Relaxed structures from a DFT study of gaseous GaCl2(StBu); name: (tert-butanethiolato)dichlorogallium

They can include metastable forms and fragments. An ion may have rearranged or come apart. Learned potentials proposed many of the starting structures.

The neutral form of GaCl2(StBu) (4 C, 2 Cl, 1 Ga, 9 H and 1 S atoms, singlet), relaxed in ωB97X-D3(BJ):
17
pbc="F F F"
Ga -0.619 2.328 1.405
Cl -1.274 4.338 1.624
Cl -0.069 1.37 3.225
C 0.021 -0.751 -1.873
C 0.025 -0.226 -0.432
C 1.446 -0.247 0.134
C -0.932 -1.05 0.432
S -0.582 1.513 -0.589
H 0.372 -1.796 -1.884
H 0.689 -0.157 -2.515
H -0.991 -0.722 -2.305
H 2.121 0.37 -0.476
H 1.828 -1.282 0.135
H 1.474 0.119 1.171
H -0.608 -2.104 0.439
H -1.957 -1.006 0.035
H -0.943 -0.697 1.474

The cation of GaCl2(StBu) (4 C, 2 Cl, 1 Ga, 9 H and 1 S atoms, charge +1, doublet), relaxed in ωB97X-D3(BJ):
17
pbc="F F F"
Ga 2.496 1.058 0.026
Cl 4.033 -0.318 -0.214
Cl 2.153 2.985 -0.682
C 0.315 -0.531 -1.051
C -0.364 -0.196 0.279
C -1.105 -1.4 0.871
C -1.285 1.037 0.158
S 0.877 0.332 1.515
H 1.062 -1.333 -0.95
H -0.443 -0.875 -1.772
H 0.77 0.364 -1.522
H -0.44 -2.269 0.987
H -1.553 -1.159 1.846
H -1.916 -1.68 0.181
H -2.083 0.773 -0.557
H -1.76 1.291 1.117
H -0.756 1.92 -0.232

The anion of GaCl2(StBu) (4 C, 2 Cl, 1 Ga, 9 H and 1 S atoms, charge -1, doublet), relaxed in ωB97X-D3(BJ):
17
pbc="F F F"
Ga -1.773 1.882 1.306
Cl -1.996 4.125 1.404
Cl -0.776 1.204 3.243
C 0.633 -0.525 -1.835
C 0.192 -0.152 -0.413
C 1.383 -0.273 0.545
C -0.934 -1.091 0.032
S -0.369 1.596 -0.487
H 1.033 -1.555 -1.857
H 1.419 0.161 -2.192
H -0.215 -0.462 -2.536
H 2.204 0.387 0.222
H 1.757 -1.314 0.566
H 1.092 0.019 1.564
H -0.595 -2.142 -0.023
H -1.82 -0.973 -0.611
H -1.234 -0.888 1.072

The neutral form of GaCl(StBu) (4 C, 1 Cl, 1 Ga, 9 H and 1 S atoms, doublet), relaxed in ωB97X-D3(BJ):
16
pbc="F F F"
Ga 0.416 0.685 2.811
Cl 0.594 2.133 4.408
C -1.207 -0.824 0.162
C -0.046 0.076 -0.269
C 1.276 -0.694 -0.244
C -0.305 0.631 -1.676
S 0.053 1.561 0.819
H -1.314 -1.666 -0.542
H -2.154 -0.264 0.183
H -1.034 -1.246 1.165
H 1.239 -1.533 -0.959
H 2.119 -0.041 -0.515
H 1.474 -1.115 0.756
H -1.245 1.203 -1.709
H -0.379 -0.2 -2.395
H 0.513 1.294 -1.996

The cation of GaCl(StBu) (4 C, 1 Cl, 1 Ga, 9 H and 1 S atoms, charge +1, singlet), relaxed in ωB97X-D3(BJ):
16
pbc="F F F"
Ga 0.934 1.392 2.159
Cl 2.471 1.32 3.5
C -1.513 -0.848 -0.085
C -0.304 0.08 -0.202
C 0.969 -0.603 0.309
C -0.115 0.599 -1.628
S -0.693 1.587 0.857
H -1.361 -1.719 -0.742
H -2.436 -0.341 -0.404
H -1.652 -1.208 0.945
H 1.212 -1.489 -0.298
H 1.855 0.06 0.228
H 0.845 -0.983 1.345
H -1.01 1.136 -1.978
H 0.05 -0.257 -2.302
H 0.749 1.275 -1.705

The anion of GaCl(StBu) (4 C, 1 Cl, 1 Ga, 9 H and 1 S atoms, charge -1, singlet), relaxed in ωB97X-D3(BJ):
16
pbc="F F F"
Ga -3.22 1.21 -0.775
Cl -2.869 1.425 1.576
C 1.329 -0.708 -1.064
C 0.144 -0.109 -0.294
C -0.348 -1.115 0.753
C 0.582 1.193 0.386
S -1.182 0.232 -1.52
H 1.032 -1.64 -1.571
H 1.689 -0.005 -1.833
H 2.165 -0.933 -0.375
H 0.462 -1.351 1.471
H -0.666 -2.051 0.266
H -1.201 -0.704 1.311
H -0.256 1.639 0.941
H 1.41 0.999 1.095
H 0.93 1.92 -0.365
